Relaxed structures from a DFT study of one CO molecule in organosilicate glass (SiCOH) with one methyl group to three Si (modelled as Si30C10O55H30)

They can include metastable forms, forms that only their symmetry keeps from distorting, and reference structures, such as a clean host or a free molecule. Many lattices were held, and may come from another functional. Learned potentials proposed many of the starting structures, and made any amorphous part.

A cell of the film with one added CO (11 C, 30 H, 56 O and 30 Si atoms), relaxed in r2SCAN+rVV10:
127
Lattice="12.0068 0.1741 -0.2064 0.1736 11.9403 -0.0098 -0.2065 -0.0116 12.2432" pbc="T T T"
O 8.91 1.942 -0.013
H 2.787 9.443 0.049
C 11.241 0.316 0.112
H 2.836 0.509 0.051
O 6.758 3.469 0.226
O 8.791 8.645 0.186
O 8.752 11.27 0.248
H 11.87 1.183 0.334
Si 8.349 3.398 0.42
O 6.514 9.987 0.379
Si 3.101 4.957 0.498
H 11.849 11.378 0.59
Si 9.516 0.591 0.658
Si 8.064 9.934 0.838
Si 5.055 9.538 0.921
O 3.53 6.275 1.319
O 2.461 3.897 1.544
O 5.303 8.136 1.709
O 8.712 3.702 1.953
O 4.573 10.623 2.045
O 9.419 0.744 2.28
H 1.646 0.937 2.293
O 4.378 2.27 2.3
Si 4.521 6.918 2.406
O 8.231 9.846 2.449
O 6.818 1.234 2.733
Si 2.949 2.948 2.761
O 5.623 5.84 2.899
H 11.585 9.02 2.978
C 1.68 1.667 3.11
H 0.681 2.096 3.222
Si 8.301 1.026 3.407
Si 5.387 1.617 3.386
H 11.302 4.135 3.366
Si 8.879 3.849 3.557
H 10.483 5.673 3.627
H 0.522 10.302 3.555
Si 4.791 10.724 3.645
O 3.655 7.444 3.665
C 11.77 9.786 3.737
C 10.498 4.62 3.929
H 10.846 10.354 3.881
O 4.641 0.338 4.041
H 1.924 1.13 4.032
Si 7.811 10.183 3.974
O 3.291 3.823 4.117
O 7.656 4.71 4.146
O 6.201 10.064 4.102
O 8.721 2.354 4.213
Si 6.399 5.672 4.314
O 3.584 9.986 4.417
O 8.354 11.668 4.362
O 5.578 2.644 4.622
O 6.952 7.091 4.808
H 11.07 2.104 4.9
Si 3.362 8.444 4.898
H 10.748 4.583 4.991
O 8.469 9.171 5.044
H 11.805 0.499 5.051
Si 4.5 3.712 5.209
O 5.318 5.096 5.389
O 1.844 8.272 5.376
Si 0.34 8.862 5.517
C 11.223 1.263 5.576
O 11.429 7.762 5.739
H 10.245 0.836 5.814
Si 7.818 7.932 5.87
O 4.362 8.124 6.108
O 9.015 7.08 6.531
O 3.94 3.254 6.645
O 0.321 9.995 6.697
O 1.562 2.202 6.925
Si 10.586 7.057 6.912
O 6.821 8.425 7.032
O 3.679 0.628 7.073
O 11.03 5.505 7.111
Si 0.097 1.591 7.299
Si 3.097 2.115 7.413
Si 5.245 8.629 7.372
O 5.055 10.239 7.583
O 11.314 2.948 7.901
O 2.512 10.51 8.081
Si 0.899 10.628 8.067
Si 3.939 11.287 8.062
O 0.301 0.251 8.236
O 10.827 7.879 8.287
Si 11.183 4.484 8.37
H 4.736 6.584 8.553
H 8.227 9.325 8.722
C 4.705 7.644 8.821
O 9.185 0.715 9.023
C 8.323 1.456 8.992
O 3.198 2.33 9.016
H 5.253 4.393 9.04
H 3.666 7.892 9.069
O 9.87 4.657 9.319
O 0.329 9.765 9.314
H 6.881 3.811 9.399
O 0.479 4.768 9.446
Si 11.632 8.55 9.528
O 4.281 11.86 9.545
H 5.32 7.788 9.712
C 6.03 4.364 9.811
C 7.965 9.459 9.772
H 6.895 9.274 9.883
H 6.357 5.387 10.018
H 8.139 10.505 10.04
Si 3.661 1.341 10.248
O 0.736 7.305 10.252
O 8.837 6.812 10.527
Si 9.654 5.433 10.738
Si 0.552 5.76 10.738
O 10.563 8.833 10.701
Si 8.989 8.403 10.864
H 1.465 0.508 10.953
O 4.936 2.006 10.987
H 3.671 10.157 11.096
Si 5.405 3.531 11.324
O 11.14 5.78 11.319
H 11.236 12.073 11.264
C 2.281 1.065 11.424
H 3.658 8.404 11.352
O 8.856 4.495 11.744
O 1.767 5.358 11.679
H 1.877 2.018 11.783
O 4.139 4.333 11.949
C 3.582 9.373 11.851

A cell of the film with one added CO (11 C, 30 H, 56 O and 30 Si atoms), relaxed in r2SCAN+rVV10:
127
Lattice="12.0068 0.1741 -0.2064 0.1736 11.9403 -0.0098 -0.2065 -0.0116 12.2432" pbc="T T T"
O 8.906 1.969 0.049
C 11.259 0.371 0.113
H 2.723 0.562 0.074
H 2.815 9.354 0.118
O 8.763 8.658 0.225
H 11.883 1.24 0.341
O 6.758 3.498 0.329
O 8.792 11.285 0.299
Si 8.356 3.427 0.486
O 6.524 10.06 0.464
Si 3.125 4.996 0.576
H 11.884 11.428 0.568
Si 9.542 0.619 0.694
Si 8.081 9.964 0.892
Si 5.077 9.554 0.988
O 3.541 6.296 1.43
O 2.512 3.897 1.595
O 5.365 8.132 1.729
O 8.757 3.741 2.007
O 4.56 10.595 2.137
O 9.485 0.759 2.321
H 1.689 0.931 2.317
O 4.432 2.266 2.315
Si 4.579 6.943 2.473
O 8.275 9.858 2.499
O 6.885 1.23 2.741
Si 3.004 2.934 2.799
O 5.67 5.85 2.957
C 1.734 1.651 3.14
H 11.494 9.077 3.072
H 0.738 2.085 3.263
Si 8.359 1.035 3.442
Si 5.458 1.63 3.394
H 11.357 4.132 3.436
Si 8.928 3.868 3.611
H 0.489 10.33 3.609
H 10.546 5.678 3.676
O 3.764 7.515 3.745
Si 4.835 10.747 3.723
C 11.736 9.835 3.825
C 10.552 4.627 3.988
Si 7.859 10.199 4.023
H 10.838 10.429 4.013
O 4.712 0.368 4.082
H 1.98 1.105 4.056
O 8.763 2.366 4.25
O 3.349 3.792 4.164
O 7.717 4.738 4.213
O 6.25 10.08 4.155
Si 6.444 5.681 4.373
O 8.406 11.684 4.404
O 5.675 2.676 4.608
O 3.648 10.043 4.554
O 6.979 7.106 4.87
H 11.134 2.161 4.975
Si 3.406 8.491 4.978
H 11.83 0.539 5.117
H 10.794 4.599 5.053
O 8.513 9.183 5.093
Si 4.572 3.693 5.241
O 5.362 5.092 5.442
O 1.861 8.313 5.355
C 11.27 1.315 5.648
Si 0.361 8.893 5.574
O 11.474 7.781 5.815
H 10.282 0.912 5.89
Si 7.854 7.949 5.922
O 4.339 8.14 6.237
O 9.052 7.1 6.59
O 4.063 3.166 6.67
O 2.347 5.515 6.791
O 0.378 10.011 6.766
O 1.636 2.205 6.982
Si 10.62 7.078 6.985
O 6.85 8.45 7.072
O 3.715 0.579 7.166
O 11.066 5.524 7.185
Si 0.163 1.62 7.367
Si 3.173 2.088 7.463
C 1.998 6.367 7.457
Si 5.284 8.612 7.472
O 5.087 10.207 7.751
O 11.398 2.978 7.985
Si 0.931 10.639 8.148
O 2.54 10.491 8.209
Si 3.966 11.265 8.189
O 0.35 0.27 8.298
O 10.85 7.893 8.364
Si 11.221 4.509 8.453
H 4.897 6.514 8.607
H 8.203 9.326 8.759
C 4.835 7.564 8.909
O 3.278 2.35 9.06
H 5.328 4.303 9.086
H 3.799 7.762 9.206
O 9.896 4.676 9.386
O 0.318 9.799 9.389
H 6.925 3.674 9.504
O 0.499 4.816 9.544
Si 11.637 8.579 9.608
O 4.294 11.876 9.66
H 5.485 7.705 9.775
C 7.978 9.505 9.811
C 6.089 4.281 9.872
H 6.461 5.298 10.03
H 6.901 9.389 9.953
H 8.218 10.549 10.041
Si 3.661 1.37 10.326
O 0.732 7.351 10.377
O 8.841 6.838 10.562
Si 9.655 5.459 10.796
Si 0.552 5.803 10.842
O 10.551 8.868 10.764
H 1.416 0.586 10.924
Si 8.979 8.431 10.907
O 4.901 2.027 11.128
H 3.637 10.225 11.214
H 11.067 0.208 11.271
C 2.22 1.125 11.432
Si 5.414 3.547 11.417
O 11.131 5.805 11.404
H 3.752 8.463 11.351
H 1.821 2.087 11.774
O 8.834 4.525 11.789
O 1.766 5.402 11.786
C 3.608 9.388 11.915
O 4.169 4.42 11.991

A cell of the film with one added CO (11 C, 30 H, 56 O and 30 Si atoms), relaxed in r2SCAN+rVV10:
127
Lattice="12.0068 0.1741 -0.2064 0.1736 11.9403 -0.0098 -0.2065 -0.0116 12.2432" pbc="T T T"
O 9.023 1.941 -0.106
O 6.533 6.612 -0.054
H 2.721 0.466 0.032
O 6.807 3.376 0.131
H 2.709 9.467 0.067
C 11.313 11.993 0.117
O 8.9 8.748 0.153
O 8.526 11.35 0.223
Si 8.4 3.368 0.333
O 6.475 9.767 0.326
H 11.865 0.827 0.394
Si 3.104 4.948 0.474
Si 9.447 0.549 0.615
H 11.607 11.058 0.605
C 7.286 6.434 0.782
Si 8.01 9.934 0.8
Si 4.985 9.557 0.927
O 3.457 6.311 1.262
O 2.443 3.925 1.544
O 8.738 3.66 1.873
O 5.061 8.254 1.897
O 4.664 10.782 1.962
O 9.342 0.749 2.23
H 1.593 0.988 2.303
O 4.333 2.295 2.342
O 8.174 9.854 2.411
Si 4.333 6.939 2.452
O 6.75 1.252 2.773
Si 2.906 2.987 2.78
O 5.477 5.894 2.916
H 11.597 9.048 2.931
C 1.618 1.721 3.116
H 0.621 2.161 3.208
Si 8.256 1.039 3.385
Si 5.322 1.624 3.436
H 11.228 4.263 3.355
Si 8.821 3.861 3.476
H 0.506 10.346 3.522
H 10.332 5.761 3.603
Si 4.775 10.746 3.583
O 3.405 7.334 3.713
C 11.746 9.828 3.685
H 10.812 10.389 3.784
C 10.387 4.707 3.898
Si 7.781 10.196 3.944
H 1.841 1.188 4.046
O 7.527 4.67 3.983
O 4.571 0.336 4.07
O 3.242 3.865 4.135
O 6.172 10.093 4.091
O 8.701 2.375 4.165
O 3.541 9.935 4.23
Si 6.335 5.682 4.276
O 8.344 11.673 4.334
O 5.496 2.636 4.687
O 6.97 7.06 4.784
H 11.038 2.143 4.879
Si 3.274 8.461 4.867
H 11.775 0.537 4.998
H 10.61 4.67 4.966
O 8.447 9.17 4.997
Si 4.444 3.748 5.237
O 5.295 5.115 5.394
C 11.192 1.288 5.538
O 1.79 8.403 5.456
Si 0.26 8.932 5.496
O 11.368 7.808 5.68
H 10.215 0.855 5.766
Si 7.797 7.943 5.842
O 4.34 8.186 6.033
O 8.99 7.124 6.555
O 3.865 3.344 6.685
O 0.163 10.059 6.677
O 1.529 2.191 6.915
Si 10.574 7.087 6.878
O 11.025 5.532 7.039
O 6.784 8.459 6.977
O 3.714 0.712 7.066
Si 0.052 1.605 7.272
Si 5.209 8.673 7.315
Si 3.059 2.162 7.425
O 5.021 10.281 7.544
O 11.268 2.974 7.849
O 2.46 10.582 7.893
Si 0.85 10.665 8.008
Si 3.898 11.33 8.003
O 0.225 0.275 8.234
Si 11.172 4.515 8.303
O 10.881 7.882 8.258
H 4.727 6.623 8.513
H 8.292 9.273 8.665
C 4.675 7.687 8.766
O 3.126 2.345 9.035
H 5.127 4.313 9.021
H 3.632 7.918 9.012
H 6.747 3.662 9.292
O 9.87 4.727 9.256
O 0.409 9.755 9.274
O 0.487 4.775 9.36
Si 11.708 8.543 9.489
O 4.154 11.844 9.526
C 5.946 4.258 9.745
H 5.286 7.854 9.657
C 8.063 9.486 9.71
H 6.333 5.268 9.911
H 6.991 9.332 9.858
H 8.267 10.545 9.901
O 0.798 7.285 10.211
Si 3.563 1.324 10.252
O 8.903 6.86 10.541
Si 9.691 5.458 10.699
Si 0.594 5.733 10.672
O 10.658 8.849 10.673
Si 9.079 8.456 10.835
H 1.348 0.526 10.935
O 4.846 1.957 11.008
H 3.6 10.15 11.099
Si 5.384 3.468 11.308
O 11.191 5.758 11.272
H 11.165 11.822 11.278
C 2.176 1.052 11.421
H 3.575 8.401 11.389
O 1.817 5.279 11.581
O 8.871 4.502 11.673
H 1.794 2.004 11.807
C 3.503 9.381 11.87
O 4.192 4.315 12.015

A cell of the film (10 C, 30 H, 55 O and 30 Si atoms), relaxed in r2SCAN+rVV10:
125
Lattice="12.0068 0.1741 -0.2064 0.1736 11.9403 -0.0098 -0.2065 -0.0116 12.2432" pbc="T T T"
O 8.947 1.977 -0.016
C 11.222 0.276 0.107
H 2.799 0.512 0.053
H 2.764 9.451 0.07
O 6.762 3.453 0.236
O 8.806 8.685 0.163
O 8.702 11.313 0.236
H 11.878 1.119 0.342
Si 8.356 3.417 0.427
O 6.497 9.969 0.353
Si 3.107 4.95 0.499
Si 9.504 0.603 0.648
H 11.797 11.318 0.578
Si 8.047 9.956 0.815
Si 5.043 9.534 0.92
O 3.529 6.267 1.325
O 2.466 3.887 1.54
O 5.29 8.137 1.719
O 8.711 3.715 1.963
O 4.584 10.629 2.044
O 9.411 0.751 2.272
H 1.641 0.935 2.297
O 4.376 2.266 2.315
Si 4.518 6.912 2.414
O 8.215 9.86 2.425
O 6.813 1.239 2.751
Si 2.945 2.946 2.766
O 5.628 5.837 2.9
H 11.6 8.992 2.973
C 1.673 1.666 3.112
H 0.674 2.097 3.219
Si 8.302 1.026 3.408
Si 5.381 1.614 3.405
H 11.296 4.15 3.378
H 0.537 10.275 3.548
Si 8.876 3.85 3.567
H 10.47 5.683 3.645
Si 4.796 10.718 3.647
O 3.657 7.425 3.682
C 11.783 9.762 3.73
C 10.49 4.629 3.943
H 10.859 10.332 3.867
H 1.913 1.131 4.037
Si 7.816 10.182 3.959
O 4.638 0.33 4.052
O 3.278 3.826 4.12
O 6.207 10.06 4.106
O 8.727 2.351 4.215
O 7.644 4.696 4.16
Si 6.394 5.668 4.32
O 3.59 9.971 4.411
O 8.363 11.662 4.356
O 5.558 2.638 4.646
O 6.953 7.084 4.816
H 11.088 2.107 4.895
Si 3.37 8.435 4.908
H 10.741 4.588 5.005
O 8.488 9.157 5.009
H 11.819 0.502 5.054
Si 4.483 3.719 5.217
O 5.306 5.101 5.39
O 1.854 8.267 5.392
Si 0.345 8.848 5.517
C 11.23 1.265 5.572
O 11.44 7.744 5.74
H 10.248 0.838 5.794
Si 7.829 7.937 5.858
O 4.372 8.128 6.122
O 9.021 7.085 6.532
O 3.914 3.281 6.658
O 0.308 9.987 6.691
Si 10.591 7.051 6.917
O 1.548 2.204 6.956
O 6.841 8.463 7.012
O 3.685 0.655 7.077
O 11.026 5.498 7.126
Si 0.081 1.588 7.309
Si 3.088 2.133 7.429
Si 5.267 8.653 7.37
O 5.059 10.262 7.571
O 11.286 2.935 7.912
O 2.512 10.525 8.044
Si 0.898 10.623 8.054
Si 3.938 11.302 8.052
O 0.275 0.239 8.239
O 10.836 7.88 8.287
Si 11.168 4.471 8.385
H 4.823 6.614 8.596
H 8.274 9.315 8.686
C 4.765 7.679 8.84
O 3.203 2.341 9.032
H 5.277 4.34 9.034
H 3.723 7.904 9.093
O 9.858 4.665 9.335
O 0.362 9.749 9.308
H 6.897 3.741 9.411
O 0.471 4.738 9.46
Si 11.659 8.538 9.523
O 4.26 11.858 9.546
H 5.385 7.861 9.722
C 8.044 9.513 9.733
C 6.048 4.309 9.81
H 6.965 9.41 9.868
H 6.393 5.33 10.002
H 8.295 10.557 9.95
O 0.757 7.282 10.234
Si 3.647 1.336 10.259
O 8.848 6.843 10.518
Si 9.65 5.456 10.746
Si 0.555 5.744 10.738
O 10.605 8.831 10.707
Si 9.02 8.434 10.848
H 1.442 0.51 10.943
O 4.921 1.985 11.014
H 3.645 10.148 11.103
Si 5.407 3.508 11.337
O 11.142 5.79 11.323
H 11.22 12.044 11.257
C 2.254 1.066 11.421
H 3.619 8.396 11.37
O 1.771 5.346 11.679
H 1.85 2.022 11.773
O 8.835 4.543 11.763
O 4.151 4.335 11.949
C 3.555 9.369 11.865

A cell of the film with one added CO (11 C, 30 H, 56 O and 30 Si atoms), relaxed in r2SCAN+rVV10:
127
Lattice="11.9281 0.253 0.5191 0.2599 12.0237 -0.0703 0.5195 -0.0606 11.5323" pbc="T T T"
Si 4.696 11.106 0.393
O 6.228 11.632 0.396
C 0.622 9.731 0.463
O 1.038 1.063 0.622
H 11.852 10.739 0.604
H 12.106 8.996 0.82
O 3.479 0.207 1.08
O 8.521 7.321 1.145
H 7.012 4.457 1.199
Si 9.044 5.79 1.211
O 5.167 7.22 1.18
O 4.303 3.017 1.335
O 4.573 9.765 1.273
O 12.01 3.747 1.397
Si 11.966 5.356 1.625
Si 8.192 8.818 1.617
Si 2.081 0.621 1.771
C 7.806 4.644 1.931
O 10.459 5.781 2.031
Si 5.239 8.545 2.099
H 8.266 3.678 2.163
Si 0.993 9.969 2.25
H 9.942 0.482 2.35
O 1.034 5.525 2.286
O 6.789 8.86 2.432
O 9.366 9.409 2.532
O 1.722 11.413 2.53
O 2.395 1.86 2.761
Si 3.66 2.89 2.819
H 7.343 5.037 2.84
O 1.972 8.796 2.769
H 8.327 0.357 3.039
H 6.112 11.51 3.196
C 9.648 12.203 3.171
O 3.136 4.324 3.314
O 4.445 8.276 3.467
Si 9.983 10.454 3.614
Si 1.857 5.267 3.668
O 11.585 10.187 3.689
H 4.436 11.302 3.737
O 4.791 2.346 3.813
Si 2.89 8.214 3.974
H 9.691 0.828 4.071
C 5.449 11.557 4.068
O 2.453 6.672 4.21
H 0.437 3.509 4.617
O 8.418 6.961 4.556
H 7.59 1.783 4.665
H 5.776 10.786 4.776
Si 5.234 1.21 4.905
C 0.809 4.482 4.957
H 5.421 6.431 5.066
O 9.363 10.105 5.066
C 8.983 6.218 5.205
H 6.194 4.86 5.341
H 4.435 4.987 5.332
H 2.782 10.264 5.306
C 6.907 1.69 5.515
C 2.792 9.19 5.523
H 0.391 0.468 5.631
C 5.353 5.498 5.634
H 11.873 5.355 5.734
H 1.389 4.316 5.872
H 6.893 2.659 6.022
O 4.116 1.244 6.116
H 1.916 8.956 6.133
H 3.68 8.985 6.128
H 7.333 0.959 6.21
H 11.748 8.718 6.238
Si 9.707 9.988 6.641
C 0.451 0.541 6.723
H 10.477 7.67 6.88
H 0.914 1.497 6.975
C 10.935 8.66 6.969
H 1.372 11.767 7.007
O 10.201 11.418 7.213
O 8.277 9.66 7.342
Si 5.399 5.798 7.433
Si 3.963 1.321 7.708
O 9.811 1.982 7.725
O 6.853 6.432 7.846
O 4.224 6.827 7.911
Si 10.712 0.63 7.976
H 11.363 8.731 7.974
O 5.873 10.445 8.043
O 2.831 2.418 8.093
O 3.745 11.916 8.249
O 5.21 4.404 8.278
O 5.379 1.771 8.377
O 7.579 3.28 8.374
Si 7.313 9.937 8.58
O 9.945 4.413 8.733
O 3.539 9.29 8.65
Si 9.126 3.02 8.754
Si 4.466 10.601 8.842
Si 6.057 3.156 8.881
O 1.976 4.685 9.069
Si 3.538 7.725 9.069
Si 7.442 7.004 9.24
O 9.041 6.818 9.288
O 1.998 7.281 9.294
Si 2.306 3.148 9.426
O 7.069 8.564 9.399
O 11.624 6.309 9.508
O 10.757 0.414 9.611
O 7.942 11.01 9.62
Si 10.137 5.699 9.695
Si 1.162 5.952 9.671
O 0.959 2.432 9.976
O 9.154 2.389 10.248
O 4.373 7.557 10.449
O 4.756 10.758 10.414
O 5.989 3.185 10.505
O 6.704 6.242 10.472
O 3.376 3.007 10.634
Si 10.001 1.149 10.849
O 9.924 5.246 11.226
Si 8.129 11.091 11.229
O 1.014 5.797 11.274
Si 5.323 6.547 11.281
Si 4.691 3.569 11.397
H 2.054 9.724 11.388
O 4.528 5.169 11.497
O 9.019 0.139 11.627
O 8.561 9.649 11.804
O 11.02 1.692 11.977
Si 12.492 2.345 12.036

A cell of the film with one added CO (11 C, 30 H, 56 O and 30 Si atoms), relaxed in r2SCAN+rVV10:
127
Lattice="11.9281 0.253 0.5191 0.2599 12.0237 -0.0703 0.5195 -0.0606 11.5323" pbc="T T T"
Si 4.697 11.115 0.394
O 6.221 11.665 0.384
Si 11.967 2.401 0.51
C 0.622 9.749 0.47
O 1.02 1.051 0.636
H 11.852 10.756 0.609
H 12.108 9.013 0.823
O 3.468 0.202 1.086
O 8.567 7.345 1.135
Si 9.045 5.801 1.23
O 5.135 7.215 1.203
O 4.333 3 1.331
O 4.605 9.772 1.273
O 12.013 3.739 1.405
H 6.89 4.671 1.368
Si 8.191 8.831 1.61
Si 11.968 5.343 1.651
Si 2.074 0.623 1.781
C 7.779 4.725 2.005
O 10.459 5.767 2.047
H 8.161 3.705 2.129
Si 5.241 8.546 2.111
H 10.02 0.513 2.314
O 1.02 5.496 2.33
Si 0.987 9.979 2.259
O 6.799 8.822 2.446
O 9.352 9.462 2.514
O 1.72 11.42 2.551
O 2.401 1.872 2.755
Si 3.68 2.885 2.812
O 1.964 8.801 2.771
H 8.388 0.439 2.963
H 7.469 5.102 2.984
C 9.438 0.234 3.195
H 6.102 11.481 3.214
O 3.173 4.331 3.291
O 4.443 8.311 3.482
Si 9.98 10.507 3.592
Si 1.895 5.259 3.683
O 11.574 10.195 3.693
H 4.411 11.293 3.718
O 4.797 2.329 3.816
H 9.742 0.887 4.021
Si 2.886 8.226 3.976
C 5.42 11.535 4.07
O 2.479 6.676 4.201
H 7.599 1.656 4.694
H 0.52 3.501 4.705
H 5.721 10.76 4.785
Si 5.218 1.185 4.909
C 9.601 3.814 4.875
C 0.92 4.469 5.025
O 9.326 10.2 5.038
H 5.407 6.453 5.08
H 4.469 4.974 5.32
H 2.774 10.268 5.319
H 6.234 4.912 5.358
C 6.895 1.633 5.532
O 9.093 4.629 5.484
C 2.752 9.193 5.529
H 0.383 0.518 5.618
C 5.363 5.513 5.64
H 1.559 4.294 5.9
H 12.014 5.354 5.865
H 6.906 2.624 5.994
O 4.096 1.235 6.117
H 11.665 8.636 6.144
H 1.846 8.974 6.1
H 3.61 8.963 6.167
H 7.276 0.918 6.269
H 10.287 7.631 6.612
Si 9.686 9.99 6.601
C 0.452 0.589 6.71
C 10.819 8.563 6.834
H 0.885 1.56 6.962
H 1.402 11.835 6.984
O 10.271 11.363 7.229
O 8.251 9.711 7.313
Si 5.389 5.8 7.44
Si 3.954 1.316 7.71
O 9.785 1.949 7.717
O 6.839 6.427 7.868
O 4.208 6.823 7.922
H 11.204 8.492 7.856
Si 10.724 0.618 7.973
O 5.852 10.435 8.048
O 2.83 2.42 8.099
O 5.198 4.397 8.273
O 3.733 11.914 8.257
O 5.375 1.764 8.37
O 7.573 3.279 8.355
Si 7.305 9.948 8.569
O 3.521 9.285 8.664
Si 9.112 2.993 8.751
O 9.953 4.376 8.754
Si 6.052 3.152 8.868
Si 4.45 10.596 8.85
O 1.983 4.681 9.099
Si 3.523 7.72 9.081
O 9.038 6.784 9.299
Si 7.442 7.002 9.252
O 1.983 7.275 9.312
Si 2.312 3.142 9.439
O 7.097 8.569 9.386
O 11.616 6.278 9.547
O 10.773 0.418 9.61
O 7.928 11.024 9.611
Si 10.128 5.665 9.719
Si 1.159 5.942 9.702
O 0.966 2.422 9.985
O 9.121 2.353 10.241
O 4.747 10.756 10.42
O 5.998 3.183 10.492
O 6.704 6.264 10.497
O 4.361 7.553 10.46
O 3.387 2.99 10.643
Si 10 1.137 10.845
Si 8.115 11.098 11.22
O 9.896 5.216 11.251
O 1.024 5.795 11.307
Si 5.313 6.547 11.295
Si 4.705 3.559 11.395
H 2.055 9.744 11.399
O 4.534 5.158 11.501
O 9.294 12.136 11.554
O 8.512 9.647 11.796
O 11.009 1.705 11.969

A cell of the film with one added CO (11 C, 30 H, 56 O and 30 Si atoms), relaxed in r2SCAN+rVV10:
127
Lattice="11.9281 0.253 0.5191 0.2599 12.0237 -0.0703 0.5195 -0.0606 11.5323" pbc="T T T"
O 10.502 1.769 0.446
C 0.634 9.705 0.434
Si 4.708 11.112 0.376
O 6.244 11.627 0.407
O 1.031 1.057 0.628
H 11.88 10.722 0.565
H 12.102 8.976 0.794
O 3.486 0.225 1.033
Si 9.084 5.81 1.249
O 5.162 7.233 1.163
O 8.55 7.336 1.187
O 4.551 9.78 1.265
O 4.295 3.026 1.362
O 12.024 3.751 1.393
H 6.925 4.693 1.533
Si 12.015 5.361 1.616
Si 8.187 8.838 1.608
Si 2.093 0.608 1.755
H 8.263 3.65 2.035
O 10.521 5.817 2.024
C 7.888 4.68 2.053
Si 5.222 8.557 2.081
Si 0.998 9.948 2.221
H 10.016 0.543 2.323
O 1.105 5.508 2.264
O 6.773 8.878 2.406
O 9.327 9.488 2.525
O 1.76 11.375 2.495
O 2.404 1.827 2.768
Si 3.664 2.862 2.845
O 1.945 8.757 2.76
H 8.39 0.459 2.988
H 7.717 4.966 3.096
C 9.443 0.255 3.206
H 6.145 11.444 3.251
O 3.137 4.277 3.387
O 4.432 8.277 3.448
Si 9.991 10.525 3.586
Si 1.87 5.255 3.681
O 11.582 10.206 3.65
H 4.446 11.28 3.731
O 4.811 2.299 3.81
H 9.752 0.897 4.039
Si 2.88 8.204 3.965
C 5.452 11.515 4.097
O 2.474 6.657 4.221
H 0.395 3.532 4.611
H 7.616 1.721 4.691
H 5.734 10.745 4.824
Si 5.249 1.174 4.917
C 0.754 4.514 4.938
C 7.697 7.555 4.873
H 5.086 6.182 5.039
O 9.369 10.216 5.047
H 6.195 4.835 5.349
H 2.757 10.266 5.28
O 6.867 8.143 5.377
C 6.922 1.644 5.533
H 4.454 4.609 5.519
C 2.772 9.193 5.505
H 0.418 0.579 5.642
H 11.811 5.405 5.643
C 5.27 5.319 5.681
H 1.28 4.379 5.89
H 6.914 2.615 6.035
O 4.128 1.239 6.125
H 11.71 8.636 6.12
H 1.893 8.959 6.112
H 3.659 8.997 6.115
H 7.33 0.911 6.238
H 10.336 7.646 6.626
Si 9.752 10.011 6.607
C 0.485 0.66 6.733
C 10.878 8.577 6.828
H 0.892 1.643 6.976
H 1.453 11.926 7.012
O 10.355 11.378 7.219
O 8.325 9.742 7.332
Si 5.381 5.745 7.453
Si 3.978 1.311 7.716
O 9.784 1.947 7.737
O 6.844 6.379 7.835
H 11.283 8.513 7.843
O 4.224 6.808 7.897
Si 10.76 0.644 7.987
O 5.887 10.446 8.01
O 2.854 2.412 8.104
O 3.753 11.905 8.25
O 5.394 1.752 8.392
O 7.575 3.28 8.393
O 5.196 4.388 8.358
O 3.559 9.279 8.632
Si 7.331 9.952 8.552
Si 9.117 2.991 8.772
O 9.961 4.371 8.77
Si 4.487 10.589 8.823
Si 6.06 3.134 8.918
Si 3.54 7.715 9.048
O 1.988 4.679 9.053
Si 7.447 6.986 9.21
O 9.044 6.782 9.263
O 1.995 7.279 9.262
O 7.097 8.553 9.328
Si 2.321 3.147 9.431
O 11.623 6.287 9.524
O 10.796 0.424 9.622
O 7.93 11.019 9.616
Si 10.136 5.675 9.713
Si 1.175 5.945 9.658
O 0.972 2.431 9.976
O 9.13 2.349 10.261
O 4.366 7.542 10.433
O 4.799 10.741 10.392
O 5.999 3.143 10.542
O 6.713 6.258 10.463
O 3.381 3.011 10.649
Si 10.014 1.133 10.857
Si 8.135 11.081 11.221
O 9.905 5.255 11.252
O 1.065 5.794 11.262
Si 5.328 6.547 11.268
Si 4.699 3.561 11.417
H 2.071 9.678 11.366
Si 0.571 2.096 11.516
O 4.553 5.162 11.5
O 9.311 12.123 11.559
O 8.55 9.623 11.767
